Relaxed structures: P4mm PbTiO3(100) on F-43m CdSe(110)

3 cells of PbTiO3(100) on 2 of CdSe(110), with [001] along [1-10]; the film is strained by +4.6% and +4.5% in the plane and −3.2% along its normal. The learned potential PET-MAD placed the film on the substrate, for up to three pairs of terminations. DFT then relaxed up to 6 Å on each side of the interface, with the rest of the substrate held and the rest of the film rigid, and the same atoms of each slab alone.

The strained slab of P4mm PbTiO3(100) alone (45 O, 15 Pb and 15 Ti atoms), relaxed in r2SCAN+rVV10:
75
Lattice="4.3211 0 0 0 12.2218 0 0 0 30.24" pbc="T T F"
O 2.405 3.283 6.624
O 0.4 1.201 6.66
O 2.464 7.246 6.707
O 2.452 11.15 6.668
Ti 2.138 1.485 6.793
O 0.389 5.319 6.831
O 0.364 9.26 6.84
Ti 2.118 5.357 6.866
Ti 2.132 9.314 6.872
Pb 4.224 11.459 8.154
O 2.494 1.218 8.538
Pb 4.167 7.387 8.474
O 2.507 5.214 8.639
Pb 4.144 3.361 8.701
O 2.497 9.238 8.651
O 0.366 1.24 10.489
Ti 2.109 1.245 10.512
O 2.498 3.172 10.485
O 0.333 5.225 10.497
Ti 2.099 5.417 10.549
O 2.413 7.247 10.541
O 0.348 9.377 10.53
Ti 2.091 9.525 10.531
O 2.414 11.394 10.513
O 2.532 1.141 12.388
Pb 4.072 3.369 12.386
O 2.532 5.215 12.388
Pb 4.072 7.442 12.386
O 2.532 9.289 12.388
Pb 4.072 11.516 12.386
O 0.345 1.149 14.276
Ti 2.099 1.319 14.273
O 2.449 3.194 14.275
O 0.345 5.223 14.276
Ti 2.099 5.393 14.273
O 2.449 7.268 14.275
O 0.345 9.297 14.276
Ti 2.099 9.467 14.273
O 2.449 11.341 14.275
O 2.532 1.141 16.16
Pb 4.072 3.369 16.158
O 2.532 5.215 16.16
Pb 4.072 7.442 16.158
O 2.532 9.289 16.16
Pb 4.072 11.516 16.158
O 0.345 1.149 18.047
Ti 2.099 1.319 18.044
O 2.449 3.194 18.047
O 0.345 5.223 18.047
Ti 2.099 5.393 18.044
O 2.449 7.268 18.047
O 0.345 9.297 18.047
Ti 2.099 9.467 18.044
O 2.449 11.341 18.047
O 2.544 1.147 19.915
Pb 4.05 3.356 19.889
O 2.544 5.221 19.915
Pb 4.05 7.43 19.889
O 2.544 9.295 19.915
Pb 4.05 11.504 19.889
O 2.484 3.211 21.816
O 2.484 7.285 21.816
O 2.484 11.358 21.816
O 0.328 1.113 21.858
Ti 2.098 1.27 21.859
O 0.328 5.186 21.858
Ti 2.098 5.343 21.859
O 0.328 9.26 21.858
Ti 2.098 9.417 21.859
O 2.553 1.161 23.642
Pb 3.94 3.445 23.584
O 2.553 5.235 23.642
Pb 3.94 7.519 23.584
O 2.553 9.309 23.642
Pb 3.94 11.593 23.584

The interface (22 Cd, 45 O, 15 Pb, 22 Se and 15 Ti atoms), relaxed in r2SCAN+rVV10:
119
Lattice="4.3211 0 0 0 12.2218 0 0 0 56" pbc="T T F"
Se 2.166 1.693 7.3
Se 2.166 7.804 7.3
Cd 0.005 0.479 8.032
Cd 0.005 6.59 8.032
Cd 2.165 3.071 9.525
Cd 2.165 9.182 9.525
Se 0.004 4.598 9.695
Se 0.004 10.708 9.695
Se 2.165 1.574 11.762
Se 2.165 7.685 11.762
Cd 0.005 0.041 11.851
Cd 0.005 6.152 11.851
Cd 2.161 3.056 13.957
Se 0 4.583 13.957
Cd 2.161 9.166 13.957
Se 0 10.694 13.957
Cd 0 0 16.117
Se 2.161 1.528 16.117
Cd 0 6.111 16.117
Se 2.161 7.639 16.117
Cd 2.161 3.056 18.278
Se 0 4.583 18.278
Cd 2.161 9.166 18.278
Se 0 10.694 18.278
Cd 0 0 20.438
Se 2.161 1.528 20.438
Cd 0 6.111 20.438
Se 2.161 7.639 20.438
Cd 2.161 3.056 22.599
Se 0 4.583 22.599
Cd 2.161 9.166 22.599
Se 0 10.694 22.599
Se 2.168 1.439 24.675
Cd 4.316 6.17 24.688
Se 2.157 7.703 24.798
Cd 0.008 12.141 24.847
Cd 2.173 2.967 26.802
Se 0.013 4.505 26.763
Cd 2.164 9.329 26.917
Se 0.002 10.812 27.15
Cd 0.056 6.514 28.363
Se 2.119 1.586 28.989
Se 2.22 7.731 29.048
Cd 4.267 0.184 29.431
O 0.243 11.892 31.589
O 0.38 3.978 31.818
O 0.351 7.987 31.805
Pb 1.73 10.081 31.77
Pb 1.948 2.293 31.917
Pb 1.818 6.215 31.86
O 0.223 1.834 33.546
O 2.446 11.999 33.497
Ti 4.205 12.159 33.466
O 2.457 4.016 33.623
Ti 4.242 4.129 33.596
O 2.439 8 33.572
Ti 4.22 8.118 33.594
O 0.295 10.043 33.597
O 0.264 6.02 33.666
Pb 1.809 1.987 35.492
O 0.355 3.89 35.495
O 0.35 8 35.505
Pb 1.851 10.221 35.499
O 0.315 12.062 35.458
Pb 1.885 6.129 35.553
Ti 4.219 0.006 37.358
O 0.249 1.881 37.36
O 2.466 3.91 37.361
Ti 4.219 4.08 37.358
O 0.249 5.955 37.36
O 2.466 7.984 37.361
Ti 4.219 8.154 37.358
O 0.249 10.029 37.36
O 2.466 12.058 37.361
Pb 1.871 2.056 39.243
O 0.331 3.902 39.245
Pb 1.871 6.13 39.243
O 0.331 7.976 39.245
Pb 1.871 10.204 39.243
O 0.331 12.05 39.245
Ti 4.219 0.006 41.129
O 0.249 1.881 41.132
O 2.466 3.91 41.133
Ti 4.219 4.08 41.129
O 0.249 5.955 41.132
O 2.466 7.984 41.133
Ti 4.219 8.154 41.129
O 0.249 10.029 41.132
O 2.466 12.058 41.133
Pb 1.871 2.056 43.014
O 0.331 3.902 43.016
Pb 1.871 6.13 43.014
O 0.331 7.976 43.016
Pb 1.871 10.204 43.014
O 0.331 12.05 43.016
Ti 4.215 0.018 44.869
O 0.244 1.884 44.887
O 2.469 3.971 44.888
Ti 4.215 4.092 44.869
O 0.244 5.958 44.887
O 2.469 8.045 44.888
Ti 4.215 8.166 44.869
O 0.244 10.032 44.887
O 2.469 12.119 44.888
O 0.299 3.908 46.785
O 0.299 7.982 46.785
O 0.299 12.056 46.785
Pb 1.932 2.019 46.95
Pb 1.932 6.093 46.95
Pb 1.932 10.167 46.95
Ti 4.228 -0.001 48.549
Ti 4.228 4.073 48.549
Ti 4.228 8.147 48.549
O 2.484 3.958 48.611
O 2.484 8.032 48.611
O 2.484 12.106 48.611
O 0.212 1.852 48.707
O 0.212 5.926 48.707
O 0.212 10 48.707

The strained slab of P4mm PbTiO3(100) alone (45 O, 15 Pb and 15 Ti atoms), relaxed in r2SCAN+rVV10:
75
Lattice="4.3211 0 0 0 12.2218 0 0 0 30.24" pbc="T T F"
O 0.339 3.925 6.649
O 0.339 7.999 6.649
O 0.339 12.073 6.649
Pb 1.746 2.162 6.71
Pb 1.746 6.235 6.71
Pb 1.746 10.31 6.71
O 2.446 3.87 8.428
Ti 4.222 4.046 8.431
O 2.446 7.945 8.426
Ti 4.222 8.12 8.431
O 2.446 12.018 8.427
Ti 4.222 12.194 8.431
O 0.288 1.903 8.483
O 0.289 5.977 8.483
O 0.289 10.051 8.482
Pb 1.854 2.055 10.408
O 0.344 3.917 10.372
Pb 1.854 6.129 10.407
O 0.344 7.991 10.372
Pb 1.854 10.203 10.408
O 0.344 12.065 10.372
Ti 4.221 0.013 12.244
O 0.251 1.888 12.247
O 2.468 3.918 12.247
Ti 4.221 4.087 12.244
O 0.251 5.962 12.247
O 2.468 7.992 12.247
Ti 4.221 8.161 12.244
O 0.251 10.036 12.247
O 2.468 12.065 12.247
Pb 1.874 2.063 14.129
O 0.334 3.909 14.131
Pb 1.874 6.137 14.129
O 0.334 7.983 14.131
Pb 1.874 10.211 14.129
O 0.334 12.057 14.131
Ti 4.221 0.013 16.015
O 0.251 1.888 16.018
O 2.468 3.918 16.019
Ti 4.221 4.087 16.015
O 0.251 5.962 16.018
O 2.468 7.992 16.019
Ti 4.221 8.161 16.015
O 0.251 10.036 16.018
O 2.468 12.065 16.019
Pb 1.874 2.063 17.901
O 0.334 3.909 17.903
Pb 1.874 6.137 17.901
O 0.334 7.983 17.903
Pb 1.874 10.211 17.901
O 0.334 12.057 17.903
Ti 4.218 0.025 19.756
O 0.246 1.891 19.774
O 2.471 3.979 19.774
Ti 4.218 4.099 19.756
O 0.246 5.965 19.774
O 2.471 8.053 19.774
Ti 4.218 8.173 19.756
O 0.246 10.039 19.774
O 2.471 12.127 19.774
O 0.302 3.916 21.671
O 0.302 7.99 21.671
O 0.302 12.064 21.671
Pb 1.935 2.027 21.837
Pb 1.935 6.101 21.837
Pb 1.935 10.175 21.837
Ti 4.23 0.007 23.436
Ti 4.23 4.08 23.436
Ti 4.23 8.154 23.436
O 2.486 3.965 23.498
O 2.486 8.039 23.498
O 2.486 12.113 23.498
O 0.215 1.86 23.594
O 0.215 5.934 23.594
O 0.215 10.008 23.594
